Relaxed crystal structures

Nd3Fe4O12 (Pm), relaxed in r2SCAN+U:
{"group": "Pm", "cell": {"a": 5.356, "b": 7.641, "c": 5.454, "beta": 90.13}, "sites": [["Nd", "1a", 0, 0, 0], ["Nd", "1a", 0.4948, 0, 0.5012], ["Nd", "1b", 0.028, 0.5, 0.9983], ["Fe", "2c", 0.006, 0.2609, 0.4934], ["Fe", "2c", 0.5112, 0.2591, 0.9903], ["O", "1a", 0.0079, 0, 0.4375], ["O", "1a", 0.5155, 0, 0.0593], ["O", "1b", 0.0068, 0.5, 0.5632], ["O", "1b", 0.4972, 0.5, 0.9296], ["O", "2c", 0.2485, 0.2063, 0.7574], ["O", "2c", 0.2607, 0.2674, 0.234], ["O", "2c", 0.7498, 0.2038, 0.7386], ["O", "2c", 0.7838, 0.2728, 0.2085]]}

Nd5Fe2O12 (C2), relaxed in r2SCAN+U:
{"group": "C2", "cell": {"a": 12.551, "b": 5.959, "c": 7.52, "beta": 107.2}, "sites": [["Nd", "4c", 0.1914, 0.4976, 0.3563], ["Nd", "4c", 0.1942, 0.5, 0.8363], ["Nd", "2b", 0, 0.0083, 0.5], ["Fe", "2a", 0, 0.2459, 0], ["Fe", "2a", 0, 0.7634, 0], ["O", "4c", 0.0017, 0.02, 0.1716], ["O", "4c", -0.0009, 0.4864, 0.1699], ["O", "4c", 0.1549, 0.2604, 0.0749], ["O", "4c", 0.1514, 0.7462, 0.0734], ["O", "4c", 0.157, 0.2512, 0.5816], ["O", "4c", 0.1526, 0.751, 0.579]]}

Nd4Fe3O12 (R-3), relaxed in r2SCAN+U:
{"group": "R-3", "cell": {"a": 5.451, "c": 25.563}, "sites": [["Nd", "6c", 0, 0, 0.1331], ["Nd", "6c", 0, 0, 0.2872], ["Fe", "3a", 0, 0, 0], ["Fe", "6c", 0, 0, 0.4228], ["O", "18f", 0.0024, 0.4443, 0.2917], ["O", "18f", 0.0127, 0.5709, 0.8779]]}

Nd2FeO5 (C2), relaxed in r2SCAN+U:
{"group": "C2", "cell": {"a": 12.768, "b": 6.024, "c": 8.33, "beta": 134.9}, "sites": [["Nd", "4c", 0.3604, -0.0069, 0.187], ["Nd", "4c", 0.3274, 0.5, 0.4196], ["Fe", "2a", 0, 0.2464, 0], ["Fe", "2a", 0, 0.7628, 0], ["O", "4c", 0.0699, 0.0202, 0.2098], ["O", "4c", 0.0682, 0.4765, 0.2154], ["O", "4c", 0.1825, 0.2556, 0.0935], ["O", "4c", 0.1905, 0.7313, 0.0964], ["O", "2b", 0, 0.2448, 0.5], ["O", "2b", 0, 0.7511, 0.5]]}
